Relaxed structures from a DFT study of the hcp Ru(0001) / 3.5 B atoms per nm² / hcp Ru(0001) junction

They can include metastable forms and reference structures, such as a clean host or a free molecule. Learned potentials proposed many of the starting structures, and made any amorphous part.

The stack (B2Ru89), relaxed in r2SCAN under constraints:
91
Lattice="8.1127 0 0 -4.0563 7.0258 0 0 0 33" pbc="T T F"
Ru 0 1.561 6.5
Ru 2.704 1.561 6.5
Ru 5.408 1.561 6.5
Ru -1.352 3.903 6.5
Ru 1.352 3.903 6.5
Ru 4.056 3.903 6.5
Ru -2.704 6.245 6.5
Ru 0 6.245 6.5
Ru 2.704 6.245 6.5
Ru 0 0 8.631
Ru 2.704 0 8.631
Ru 5.408 0 8.631
Ru -1.352 2.342 8.631
Ru 1.352 2.342 8.631
Ru 4.056 2.342 8.631
Ru -2.704 4.684 8.631
Ru 0 4.684 8.631
Ru 2.704 4.684 8.631
Ru 2.696 1.561 10.746
Ru 5.411 1.558 10.746
Ru -1.351 3.901 10.746
Ru -2.707 6.247 10.748
Ru -0.002 6.242 10.745
Ru 0 1.56 10.753
Ru 1.353 3.898 10.755
Ru 4.059 3.905 10.751
Ru 2.715 6.245 10.751
Ru 0.002 0.017 12.924
Ru 2.708 0 12.893
Ru -1.349 2.339 12.907
Ru 1.339 2.339 12.915
Ru 4.041 2.345 12.86
Ru -2.698 4.688 12.898
Ru 0.011 4.682 12.874
Ru 2.712 4.683 12.893
Ru 1.357 7.002 12.864
Ru 5.361 1.524 14.952
Ru 2.707 1.559 15.028
Ru -1.358 3.912 15.014
Ru 1.367 3.897 15.03
Ru 4.068 3.904 15.017
Ru 0.015 6.228 15.027
Ru 2.728 6.234 15.03
Ru -2.68 6.251 15.027
Ru -0.054 1.583 15.107
B 6.183 2.452 16.612
Ru 4.097 2.346 17.145
Ru -2.676 4.702 17.15
Ru 1.399 6.995 17.139
Ru 1.432 2.347 17.17
Ru 0.087 4.706 17.163
Ru 2.761 4.677 17.156
Ru -3.985 6.986 17.179
Ru -1.295 7.022 17.158
B -0.646 2.475 17.696
Ru 5.566 1.578 19.233
Ru 2.816 1.557 19.298
Ru -1.233 3.908 19.309
Ru 1.454 3.902 19.31
Ru 4.158 3.895 19.298
Ru -2.604 6.226 19.298
Ru 0.093 6.25 19.3
Ru 2.796 6.234 19.298
Ru 0.157 1.525 19.366
Ru 5.521 0.008 21.421
Ru -1.24 2.334 21.427
Ru 4.18 2.335 21.427
Ru 0.106 4.683 21.44
Ru 2.81 4.679 21.441
Ru -1.242 7.02 21.442
Ru 1.478 2.339 21.467
Ru -2.604 4.675 21.459
Ru -3.95 7.001 21.468
Ru 0.112 1.555 23.561
Ru 2.816 1.555 23.561
Ru 5.52 1.555 23.561
Ru -1.241 3.897 23.561
Ru 1.464 3.897 23.561
Ru 4.168 3.897 23.561
Ru -2.593 6.238 23.561
Ru 0.112 6.238 23.561
Ru 2.816 6.238 23.561
Ru -1.241 2.335 25.692
Ru 1.464 2.335 25.692
Ru 4.168 2.335 25.692
Ru -2.593 4.677 25.692
Ru 0.112 4.677 25.692
Ru 2.816 4.677 25.692
Ru -3.945 7.019 25.692
Ru -1.241 7.019 25.692
Ru 1.464 7.019 25.692

The stack (B2Ru89), relaxed in r2SCAN under constraints:
91
Lattice="8.1127 0 0 -4.0563 7.0258 0 0 0 33" pbc="T T F"
Ru 0 1.561 6.5
Ru 2.704 1.561 6.5
Ru 5.408 1.561 6.5
Ru -1.352 3.903 6.5
Ru 1.352 3.903 6.5
Ru 4.056 3.903 6.5
Ru -2.704 6.245 6.5
Ru 0 6.245 6.5
Ru 2.704 6.245 6.5
Ru 0 0 8.631
Ru 2.704 0 8.631
Ru 5.408 0 8.631
Ru -1.352 2.342 8.631
Ru 1.352 2.342 8.631
Ru 4.056 2.342 8.631
Ru -2.704 4.684 8.631
Ru 0 4.684 8.631
Ru 2.704 4.684 8.631
Ru 0.002 1.56 10.747
Ru -1.353 3.904 10.748
Ru 1.351 3.899 10.745
Ru -0.007 6.245 10.746
Ru 2.707 6.244 10.747
Ru 2.705 1.558 10.757
Ru 5.413 1.566 10.75
Ru 4.068 3.904 10.751
Ru -2.704 6.245 10.751
Ru 0.003 0 12.909
Ru 2.694 0 12.91
Ru 5.392 0.008 12.857
Ru -1.339 2.344 12.906
Ru 1.358 2.341 12.883
Ru 4.065 2.345 12.893
Ru -2.699 4.7 12.92
Ru 0.006 4.686 12.894
Ru 2.709 4.662 12.863
Ru -0.002 1.552 15.042
Ru 2.719 1.563 15.03
Ru 5.422 1.572 15.016
Ru -1.321 3.913 15.025
Ru 1.37 3.893 15.027
Ru 4.084 3.899 15.026
Ru 2.658 6.213 14.951
Ru 0.002 6.253 15.027
Ru -2.744 6.262 15.085
B 3.476 7.02 16.658
Ru 5.437 0.026 17.141
Ru 2.762 4.681 17.133
Ru 2.773 0.025 17.167
Ru -1.321 2.379 17.155
Ru 1.442 2.388 17.166
Ru 4.115 2.356 17.155
Ru -2.625 4.657 17.171
Ru 0.06 4.701 17.158
B 0.698 0.262 17.714
Ru 2.875 6.308 19.209
Ru 0.123 1.62 19.33
Ru 2.808 1.591 19.308
Ru 5.509 1.586 19.299
Ru -1.251 3.92 19.298
Ru 1.453 3.946 19.297
Ru 4.153 3.927 19.295
Ru 0.111 6.272 19.296
Ru -2.547 6.248 19.361
Ru 0.114 0.03 21.426
Ru 5.535 0.029 21.423
Ru 1.464 2.382 21.446
Ru 4.164 2.373 21.441
Ru 0.113 4.715 21.443
Ru 2.821 4.732 21.419
Ru 2.829 0.031 21.462
Ru -1.254 2.372 21.462
Ru -2.598 4.697 21.466
Ru 0.113 1.592 23.561
Ru 2.818 1.592 23.561
Ru 5.522 1.592 23.561
Ru -1.239 3.934 23.561
Ru 1.466 3.934 23.561
Ru 4.17 3.934 23.561
Ru -2.591 6.276 23.561
Ru 0.113 6.276 23.561
Ru 2.818 6.276 23.561
Ru 0.113 0.031 25.692
Ru 2.818 0.031 25.692
Ru 5.522 0.031 25.692
Ru -1.239 2.373 25.692
Ru 1.466 2.373 25.692
Ru 4.17 2.373 25.692
Ru -2.591 4.715 25.692
Ru 0.113 4.715 25.692
Ru 2.818 4.715 25.692

The stack (B2Ru89), relaxed in r2SCAN under constraints:
91
Lattice="8.1127 0 0 -4.0563 7.0258 0 0 0 33" pbc="T T F"
Ru 0 1.561 6.5
Ru 2.704 1.561 6.5
Ru 5.408 1.561 6.5
Ru -1.352 3.903 6.5
Ru 1.352 3.903 6.5
Ru 4.056 3.903 6.5
Ru -2.704 6.245 6.5
Ru 0 6.245 6.5
Ru 2.704 6.245 6.5
Ru 0 0 8.631
Ru 2.704 0 8.631
Ru 5.408 0 8.631
Ru -1.352 2.342 8.631
Ru 1.352 2.342 8.631
Ru 4.056 2.342 8.631
Ru -2.704 4.684 8.631
Ru 0 4.684 8.631
Ru 2.704 4.684 8.631
Ru 0.001 1.559 10.749
Ru 2.706 6.244 10.748
Ru 2.71 1.554 10.755
Ru 5.406 1.562 10.754
Ru -1.358 3.907 10.755
Ru 1.353 3.902 10.753
Ru 4.065 3.901 10.755
Ru -2.705 6.244 10.761
Ru -0.007 6.248 10.754
Ru 0.002 0 12.903
Ru 1.371 2.341 12.873
Ru 4.063 2.339 12.916
Ru -1.354 2.35 12.887
Ru -2.709 4.71 12.933
Ru 0 4.685 12.882
Ru 2.715 4.67 12.872
Ru -1.377 7.019 12.931
Ru 1.345 7.025 12.887
Ru -0.005 1.598 14.968
Ru 2.72 1.553 15.017
Ru 5.421 1.554 15.001
Ru -1.338 3.905 15.008
Ru 1.371 3.892 15.002
Ru 4.07 3.893 15.016
Ru 0.006 6.233 15.008
Ru 2.67 6.229 14.967
Ru -2.789 6.294 15.173
B 7.612 0.287 16.599
Ru -1.292 2.323 17.173
Ru 4.117 2.31 17.199
Ru 1.452 2.388 17.176
Ru -2.62 4.571 17.179
Ru 0.065 4.647 17.151
Ru 2.714 4.578 17.174
Ru -1.211 7.012 17.18
Ru 1.404 6.985 17.171
B -3.307 6.601 17.616
Ru 6.888 0.712 19.308
Ru 0.08 3.069 19.344
Ru 1.443 5.428 19.343
Ru 1.453 0.728 19.356
Ru 4.145 0.741 19.36
Ru 2.782 3.082 19.355
Ru 5.49 3.071 19.36
Ru -1.268 5.42 19.359
Ru 4.157 5.41 19.355
Ru 0.085 4.638 21.449
Ru -1.259 2.283 21.457
Ru 1.434 2.302 21.481
Ru 4.142 2.296 21.48
Ru -2.617 4.634 21.476
Ru 2.783 4.638 21.48
Ru -3.965 6.977 21.46
Ru -1.263 6.98 21.477
Ru 1.454 6.98 21.458
Ru 1.441 0.734 23.589
Ru 4.145 0.734 23.589
Ru 6.849 0.734 23.589
Ru 0.088 3.076 23.589
Ru 2.793 3.076 23.589
Ru 5.497 3.076 23.589
Ru -1.264 5.418 23.589
Ru 1.441 5.418 23.589
Ru 4.145 5.418 23.589
Ru -1.264 2.296 25.72
Ru 1.441 2.296 25.72
Ru 4.145 2.296 25.72
Ru -2.616 4.638 25.72
Ru 0.088 4.638 25.72
Ru 2.793 4.638 25.72
Ru -3.968 6.979 25.72
Ru -1.264 6.979 25.72
Ru 1.441 6.979 25.72

The stack (B2Ru90), relaxed in r2SCAN under constraints:
92
Lattice="8.1127 0 0 -4.0563 7.0258 0 0 0 33" pbc="T T F"
Ru 0 1.561 6.5
Ru 2.704 1.561 6.5
Ru 5.408 1.561 6.5
Ru -1.352 3.903 6.5
Ru 1.352 3.903 6.5
Ru 4.056 3.903 6.5
Ru -2.704 6.245 6.5
Ru 0 6.245 6.5
Ru 2.704 6.245 6.5
Ru 0 0 8.631
Ru 2.704 0 8.631
Ru 5.408 0 8.631
Ru -1.352 2.342 8.631
Ru 1.352 2.342 8.631
Ru 4.056 2.342 8.631
Ru -2.704 4.684 8.631
Ru 0 4.684 8.631
Ru 2.704 4.684 8.631
Ru 1.352 3.905 10.743
Ru 4.056 3.905 10.743
Ru 2.704 6.246 10.743
Ru -0.001 1.563 10.763
Ru 2.704 1.56 10.757
Ru 5.409 1.563 10.763
Ru -1.352 3.904 10.764
Ru -2.703 6.247 10.757
Ru -0.002 6.247 10.757
Ru 2.704 0 12.875
Ru -1.353 2.343 12.864
Ru 1.361 2.34 12.898
Ru 4.047 2.34 12.898
Ru -2.707 4.693 12.899
Ru 0.001 4.693 12.899
Ru 2.704 4.685 12.861
Ru -4.051 7.021 12.899
Ru 1.346 7.021 12.899
Ru 0.108 1.503 15.004
Ru 5.299 1.503 15.004
Ru 1.271 3.861 14.992
Ru 4.136 3.861 14.992
Ru -1.353 4.03 15.007
Ru 2.703 6.339 14.994
Ru 2.703 1.557 15.082
Ru -2.698 6.254 15.082
Ru -0.008 6.254 15.082
B -1.353 2.343 16.192
B 2.703 4.686 16.211
Ru 1.358 0.775 17.322
Ru 4.048 0.775 17.322
Ru -1.353 5.472 17.322
Ru 6.76 0.689 17.41
Ru 2.703 2.999 17.397
Ru 0.079 3.168 17.411
Ru 5.327 3.168 17.411
Ru 1.242 5.526 17.4
Ru 4.164 5.526 17.4
Ru 0.005 0.008 19.505
Ru 2.703 0.003 19.528
Ru 5.401 0.008 19.505
Ru -1.353 2.344 19.542
Ru 1.349 2.335 19.505
Ru 4.057 2.335 19.505
Ru -2.696 4.688 19.506
Ru -0.01 4.688 19.506
Ru 2.703 4.686 19.54
Ru 1.352 0.781 21.647
Ru 4.054 0.781 21.647
Ru 2.703 3.124 21.64
Ru -1.353 5.468 21.647
Ru 1.352 5.465 21.64
Ru 4.054 5.465 21.64
Ru 6.759 0.782 21.661
Ru -0.002 3.124 21.661
Ru 5.407 3.124 21.661
Ru -0.001 0.002 23.773
Ru 2.703 0.002 23.773
Ru 5.407 0.002 23.773
Ru -1.354 2.344 23.773
Ru 1.351 2.344 23.773
Ru 4.055 2.344 23.773
Ru -2.706 4.686 23.773
Ru -0.001 4.686 23.773
Ru 2.703 4.686 23.773
Ru 1.351 0.783 25.904
Ru 4.055 0.783 25.904
Ru 6.759 0.783 25.904
Ru -0.001 3.125 25.904
Ru 2.703 3.125 25.904
Ru 5.407 3.125 25.904
Ru -1.353 5.467 25.904
Ru 1.351 5.467 25.904
Ru 4.055 5.467 25.904

The stack (B2Ru90), relaxed in r2SCAN under constraints:
92
Lattice="8.1127 0 0 -4.0563 7.0258 0 0 0 33" pbc="T T F"
Ru 0 1.561 6.5
Ru 2.704 1.561 6.5
Ru 5.408 1.561 6.5
Ru -1.352 3.903 6.5
Ru 1.352 3.903 6.5
Ru 4.056 3.903 6.5
Ru -2.704 6.245 6.5
Ru 0 6.245 6.5
Ru 2.704 6.245 6.5
Ru 0 0 8.631
Ru 2.704 0 8.631
Ru 5.408 0 8.631
Ru -1.352 2.342 8.631
Ru 1.352 2.342 8.631
Ru 4.056 2.342 8.631
Ru -2.704 4.684 8.631
Ru 0 4.684 8.631
Ru 2.704 4.684 8.631
Ru 5.408 1.561 10.739
Ru 0 6.246 10.74
Ru 2.704 6.246 10.74
Ru 0.002 1.562 10.754
Ru 2.702 1.562 10.754
Ru -1.353 3.904 10.761
Ru 1.352 3.9 10.754
Ru 4.057 3.904 10.761
Ru -2.704 6.244 10.76
Ru 0 0.009 12.891
Ru 2.704 0.009 12.891
Ru -1.344 2.336 12.891
Ru 1.352 2.341 12.873
Ru 4.047 2.336 12.891
Ru 0.009 4.677 12.891
Ru 2.695 4.677 12.891
Ru 5.408 4.683 12.856
Ru 1.352 7.025 12.857
Ru 5.408 1.678 14.991
Ru -1.216 3.824 15.012
Ru 3.919 3.824 15.012
Ru -0.103 6.186 14.989
Ru 2.806 6.187 14.989
Ru -2.705 6.4 15.014
Ru 0.01 1.567 15.131
Ru 2.694 1.567 15.131
Ru 1.352 3.892 15.134
B 5.408 4.681 16.074
B 1.352 7.025 16.088
Ru 1.352 0.792 17.322
Ru 0.01 3.114 17.322
Ru 2.693 3.114 17.322
Ru 4.006 0.808 17.39
Ru 6.81 0.808 17.39
Ru 5.408 3.075 17.388
Ru 1.352 5.407 17.389
Ru -1.312 5.486 17.388
Ru 4.015 5.486 17.388
Ru 0.014 1.568 19.502
Ru 2.689 1.568 19.502
Ru 5.408 1.563 19.512
Ru -1.344 3.897 19.484
Ru 1.351 3.886 19.501
Ru 4.047 3.897 19.484
Ru -0.003 6.243 19.512
Ru 2.705 6.243 19.512
Ru -2.705 6.255 19.483
Ru 1.351 0.779 21.632
Ru 4.053 0.779 21.627
Ru 6.762 0.779 21.627
Ru -0.001 3.121 21.631
Ru 2.704 3.121 21.631
Ru 5.408 3.123 21.632
Ru -1.355 5.461 21.632
Ru 1.351 5.461 21.628
Ru 4.058 5.461 21.632
Ru -0.001 1.559 23.757
Ru 2.703 1.559 23.757
Ru 5.407 1.559 23.757
Ru -1.353 3.901 23.757
Ru 1.351 3.901 23.757
Ru 4.055 3.901 23.757
Ru -2.705 6.243 23.757
Ru -0.001 6.243 23.757
Ru 2.703 6.243 23.757
Ru 1.351 0.778 25.888
Ru 4.055 0.778 25.888
Ru 6.76 0.778 25.888
Ru -0.001 3.12 25.888
Ru 2.703 3.12 25.888
Ru 5.407 3.12 25.888
Ru -1.353 5.462 25.888
Ru 1.351 5.462 25.888
Ru 4.055 5.462 25.888

The stack (B2Ru90), relaxed in r2SCAN under constraints:
92
Lattice="8.1127 0 0 -4.0563 7.0258 0 0 0 33" pbc="T T F"
Ru 0 1.561 6.5
Ru 2.704 1.561 6.5
Ru 5.408 1.561 6.5
Ru -1.352 3.903 6.5
Ru 1.352 3.903 6.5
Ru 4.056 3.903 6.5
Ru -2.704 6.245 6.5
Ru 0 6.245 6.5
Ru 2.704 6.245 6.5
Ru 0 0 8.631
Ru 2.704 0 8.631
Ru 5.408 0 8.631
Ru -1.352 2.342 8.631
Ru 1.352 2.342 8.631
Ru 4.056 2.342 8.631
Ru -2.704 4.684 8.631
Ru 0 4.684 8.631
Ru 2.704 4.684 8.631
Ru 0 1.562 10.741
Ru 2.704 1.564 10.745
Ru 5.409 1.564 10.745
Ru -1.353 3.904 10.756
Ru 1.352 3.904 10.756
Ru 4.056 3.905 10.777
Ru -2.705 6.244 10.759
Ru 0 6.245 10.752
Ru 2.705 6.244 10.759
Ru 0 0.011 12.897
Ru 2.699 0.004 12.873
Ru 5.413 0.004 12.873
Ru -1.345 2.347 12.887
Ru 1.344 2.347 12.887
Ru 4.056 2.347 12.893
Ru -2.7 4.676 12.886
Ru 0 4.664 12.89
Ru 2.699 4.676 12.886
Ru 2.694 1.678 14.992
Ru 5.418 1.678 14.992
Ru -2.791 6.198 14.989
Ru -0.001 6.178 14.952
Ru 2.79 6.198 14.989
Ru -0.001 1.601 15.063
Ru -1.338 3.883 15.09
Ru 1.337 3.883 15.09
Ru 4.056 3.904 15.117
B 2.662 0.013 16.205
B 5.449 0.013 16.205
Ru -0.001 3.149 17.294
Ru 2.718 3.169 17.321
Ru 5.393 3.169 17.321
Ru 4.055 5.451 17.347
Ru 1.265 0.854 17.421
Ru 6.846 0.854 17.422
Ru -1.363 5.374 17.419
Ru 1.361 5.374 17.419
Ru 4.056 0.874 17.459
Ru -0.001 0.015 19.514
Ru 2.698 0.022 19.538
Ru 5.413 0.022 19.538
Ru -1.358 2.376 19.525
Ru 1.356 2.376 19.525
Ru 4.055 2.388 19.521
Ru -2.713 4.705 19.523
Ru -0.001 4.705 19.517
Ru 2.711 4.705 19.523
Ru -0.001 3.147 21.634
Ru 1.35 0.808 21.651
Ru 4.055 0.807 21.658
Ru 6.76 0.808 21.651
Ru 2.703 3.148 21.655
Ru 5.407 3.148 21.655
Ru -1.354 5.488 21.666
Ru 1.351 5.488 21.666
Ru 4.055 5.49 21.67
Ru -0.001 0.026 23.78
Ru 2.703 0.026 23.78
Ru 5.407 0.026 23.78
Ru -1.354 2.368 23.78
Ru 1.351 2.368 23.78
Ru 4.055 2.368 23.78
Ru -2.706 4.71 23.78
Ru -0.001 4.71 23.78
Ru 2.703 4.71 23.78
Ru 1.351 0.807 25.911
Ru 4.055 0.807 25.911
Ru 6.759 0.807 25.911
Ru -0.001 3.149 25.911
Ru 2.703 3.149 25.911
Ru 5.407 3.149 25.911
Ru -1.354 5.491 25.911
Ru 1.351 5.491 25.911
Ru 4.055 5.491 25.911

The stack (B2Ru90), relaxed in r2SCAN under constraints:
92
Lattice="8.1127 0 0 -4.0563 7.0258 0 0 0 33" pbc="T T F"
Ru 0 1.561 6.5
Ru 2.704 1.561 6.5
Ru 5.408 1.561 6.5
Ru -1.352 3.903 6.5
Ru 1.352 3.903 6.5
Ru 4.056 3.903 6.5
Ru -2.704 6.245 6.5
Ru 0 6.245 6.5
Ru 2.704 6.245 6.5
Ru 0 0 8.631
Ru 2.704 0 8.631
Ru 5.408 0 8.631
Ru -1.352 2.342 8.631
Ru 1.352 2.342 8.631
Ru 4.056 2.342 8.631
Ru -2.704 4.684 8.631
Ru 0 4.684 8.631
Ru 2.704 4.684 8.631
Ru 5.408 1.56 10.747
Ru -1.352 3.903 10.748
Ru 4.056 3.903 10.748
Ru 0 1.561 10.756
Ru 2.704 1.561 10.756
Ru 1.352 3.906 10.751
Ru -2.704 6.245 10.756
Ru 0.002 6.244 10.751
Ru 2.702 6.244 10.751
Ru 5.408 0.005 12.897
Ru 1.352 2.354 12.901
Ru 4.069 2.35 12.882
Ru 6.747 2.35 12.882
Ru -0.005 4.681 12.897
Ru 2.709 4.681 12.897
Ru 5.408 4.668 12.883
Ru -1.342 7.02 12.9
Ru 4.046 7.02 12.9
Ru -0.056 1.592 15.007
Ru 2.76 1.592 15.007
Ru 1.352 3.933 15.012
Ru -2.705 6.182 15.008
Ru 0.026 6.228 15.012
Ru 2.677 6.228 15.012
Ru 5.408 1.572 15.057
Ru -1.361 3.896 15.056
Ru 4.065 3.896 15.056
B 1.352 0.783 16.292
Ru 5.408 0.011 17.218
Ru 4.095 2.368 17.216
Ru 6.721 2.368 17.216
Ru 1.352 2.589 17.218
Ru 5.408 4.642 17.215
Ru -0.01 4.68 17.219
Ru 2.713 4.68 17.219
Ru -1.141 6.906 17.218
Ru 3.844 6.906 17.218
B 1.352 0.783 18.155
Ru -0.054 1.593 19.439
Ru 2.757 1.593 19.439
Ru 5.408 1.575 19.389
Ru -1.363 3.899 19.39
Ru 1.352 3.935 19.429
Ru 4.066 3.899 19.39
Ru -2.705 6.186 19.439
Ru 0.026 6.232 19.429
Ru 2.677 6.232 19.429
Ru 5.408 0.006 21.56
Ru 1.351 2.354 21.557
Ru 4.066 2.35 21.572
Ru 6.749 2.35 21.572
Ru -0.006 4.682 21.559
Ru 2.709 4.682 21.559
Ru 5.408 4.673 21.573
Ru -1.342 7.021 21.557
Ru 4.045 7.021 21.557
Ru -0.001 1.562 23.68
Ru 2.704 1.562 23.68
Ru 5.408 1.562 23.68
Ru -1.353 3.904 23.68
Ru 1.351 3.904 23.68
Ru 4.056 3.904 23.68
Ru -2.705 6.246 23.68
Ru -0.001 6.246 23.68
Ru 2.704 6.246 23.68
Ru -0.001 0.001 25.811
Ru 2.704 0.001 25.811
Ru 5.408 0.001 25.811
Ru -1.353 2.343 25.811
Ru 1.351 2.343 25.811
Ru 4.056 2.343 25.811
Ru -2.705 4.685 25.811
Ru -0.001 4.685 25.811
Ru 2.704 4.685 25.811

The stack (B2Ru90), relaxed in r2SCAN under constraints:
92
Lattice="8.1127 0 0 -4.0563 7.0258 0 0 0 33" pbc="T T F"
Ru 0 1.561 6.5
Ru 2.704 1.561 6.5
Ru 5.408 1.561 6.5
Ru -1.352 3.903 6.5
Ru 1.352 3.903 6.5
Ru 4.056 3.903 6.5
Ru -2.704 6.245 6.5
Ru 0 6.245 6.5
Ru 2.704 6.245 6.5
Ru 0 0 8.631
Ru 2.704 0 8.631
Ru 5.408 0 8.631
Ru -1.352 2.342 8.631
Ru 1.352 2.342 8.631
Ru 4.056 2.342 8.631
Ru -2.704 4.684 8.631
Ru 0 4.684 8.631
Ru 2.704 4.684 8.631
Ru 0.002 1.561 10.742
Ru 1.351 3.903 10.737
Ru 2.706 6.242 10.742
Ru 2.704 1.561 10.752
Ru 5.408 1.562 10.752
Ru -1.352 3.905 10.758
Ru 4.057 3.904 10.753
Ru -2.702 6.245 10.772
Ru -0.002 6.244 10.757
Ru 2.701 0.007 12.881
Ru -1.345 2.344 12.866
Ru 1.364 2.345 12.883
Ru 4.039 2.352 12.88
Ru 0.007 4.68 12.898
Ru 2.707 4.67 12.884
Ru 5.4 4.684 12.881
Ru -4.046 7.019 12.884
Ru 1.353 7.017 12.866
Ru 5.331 1.605 14.944
Ru 0.138 1.495 14.99
Ru -1.358 4.013 15.002
Ru -0.099 6.193 15.002
Ru 2.832 6.159 14.99
Ru 2.695 1.59 15.137
Ru 1.39 3.882 15.081
Ru 4.026 3.897 15.136
Ru -2.703 6.245 15.181
B -1.3 2.347 16.116
B 1.374 6.977 16.116
Ru 1.381 0.773 17.33
Ru 2.714 3.116 17.314
Ru 4.077 5.443 17.33
Ru -1.343 5.459 17.33
Ru 6.836 0.738 17.436
Ru 4.017 0.796 17.388
Ru 0.082 3.142 17.404
Ru 5.375 3.149 17.388
Ru 1.376 5.382 17.403
Ru 0.049 1.55 19.522
Ru 2.719 1.553 19.513
Ru 5.421 1.556 19.502
Ru -1.331 3.905 19.491
Ru 4.072 3.897 19.513
Ru -2.678 6.232 19.482
Ru 0.011 6.229 19.491
Ru 2.739 6.21 19.522
Ru 1.389 3.883 19.551
Ru 1.382 0.762 21.641
Ru 4.08 0.766 21.64
Ru 6.788 0.766 21.634
Ru 0.021 3.109 21.641
Ru 2.735 3.107 21.64
Ru 5.434 3.111 21.64
Ru -1.329 5.452 21.639
Ru 1.375 5.455 21.641
Ru 4.089 5.45 21.641
Ru 0.028 1.548 23.766
Ru 2.732 1.548 23.766
Ru 5.436 1.548 23.766
Ru -1.324 3.89 23.766
Ru 1.38 3.89 23.766
Ru 4.084 3.89 23.766
Ru -2.676 6.232 23.766
Ru 0.028 6.232 23.766
Ru 2.732 6.232 23.766
Ru 1.38 0.768 25.897
Ru 4.084 0.768 25.897
Ru 6.788 0.768 25.897
Ru 0.028 3.109 25.897
Ru 2.732 3.109 25.897
Ru 5.436 3.109 25.897
Ru -1.324 5.451 25.897
Ru 1.38 5.451 25.897
Ru 4.084 5.451 25.897

The stack (B2Ru89), relaxed in r2SCAN under constraints:
91
Lattice="8.1127 0 0 -4.0563 7.0258 0 0 0 33" pbc="T T F"
Ru 0 1.561 6.5
Ru 2.704 1.561 6.5
Ru 5.408 1.561 6.5
Ru -1.352 3.903 6.5
Ru 1.352 3.903 6.5
Ru 4.056 3.903 6.5
Ru -2.704 6.245 6.5
Ru 0 6.245 6.5
Ru 2.704 6.245 6.5
Ru 0 0 8.631
Ru 2.704 0 8.631
Ru 5.408 0 8.631
Ru -1.352 2.342 8.631
Ru 1.352 2.342 8.631
Ru 4.056 2.342 8.631
Ru -2.704 4.684 8.631
Ru 0 4.684 8.631
Ru 2.704 4.684 8.631
Ru -1.351 3.903 10.748
Ru -2.703 6.245 10.748
Ru -0.001 6.244 10.744
Ru -0.003 1.559 10.763
Ru 2.705 1.557 10.756
Ru 5.408 1.556 10.76
Ru 1.349 3.906 10.756
Ru 4.056 3.903 10.753
Ru 2.701 6.246 10.76
Ru 2.705 0.001 12.874
Ru 1.356 2.344 12.865
Ru 4.054 2.343 12.867
Ru 6.757 2.34 12.874
Ru -2.701 4.685 12.862
Ru 0 4.684 12.874
Ru 2.704 4.68 12.866
Ru 1.332 7.013 12.907
Ru 4.054 7.022 12.876
Ru 2.715 1.556 15.048
Ru -1.33 3.875 15.013
Ru 1.354 3.913 15.048
Ru 4.064 3.906 15.035
Ru -2.716 6.276 15.016
Ru 0.02 6.256 15.042
Ru -0.001 1.559 15.051
Ru 5.416 1.557 15.057
Ru 2.704 6.253 15.056
B -2.014 5.073 16.727
Ru 1.375 0.837 17.205
Ru 4.077 0.799 17.228
Ru 6.785 0.793 17.215
Ru 0.061 3.11 17.203
Ru 2.734 3.14 17.215
Ru 5.405 3.109 17.208
Ru 1.375 5.472 17.228
Ru 4.04 5.467 17.207
B -0.81 5.806 17.651
Ru 0.047 1.59 19.331
Ru 2.752 1.599 19.34
Ru 5.464 1.606 19.335
Ru 1.406 3.927 19.34
Ru 4.115 3.939 19.333
Ru -1.283 3.978 19.279
Ru -2.609 6.272 19.286
Ru 2.768 6.273 19.334
Ru 0.118 6.316 19.41
Ru 1.42 0.809 21.459
Ru 4.123 0.842 21.507
Ru 6.829 0.82 21.473
Ru 0.057 3.167 21.457
Ru 2.766 3.158 21.473
Ru 5.481 3.17 21.473
Ru -1.283 5.504 21.455
Ru 1.439 5.493 21.505
Ru 4.132 5.504 21.475
Ru 0.069 1.603 23.599
Ru 2.774 1.603 23.599
Ru 5.478 1.603 23.599
Ru -1.283 3.945 23.599
Ru 1.421 3.945 23.599
Ru 4.126 3.945 23.599
Ru -2.635 6.287 23.599
Ru 0.069 6.287 23.599
Ru 2.774 6.287 23.599
Ru 1.421 0.822 25.73
Ru 4.126 0.822 25.73
Ru 6.83 0.822 25.73
Ru 0.069 3.164 25.73
Ru 2.774 3.164 25.73
Ru 5.478 3.164 25.73
Ru -1.283 5.506 25.73
Ru 1.421 5.506 25.73
Ru 4.126 5.506 25.73
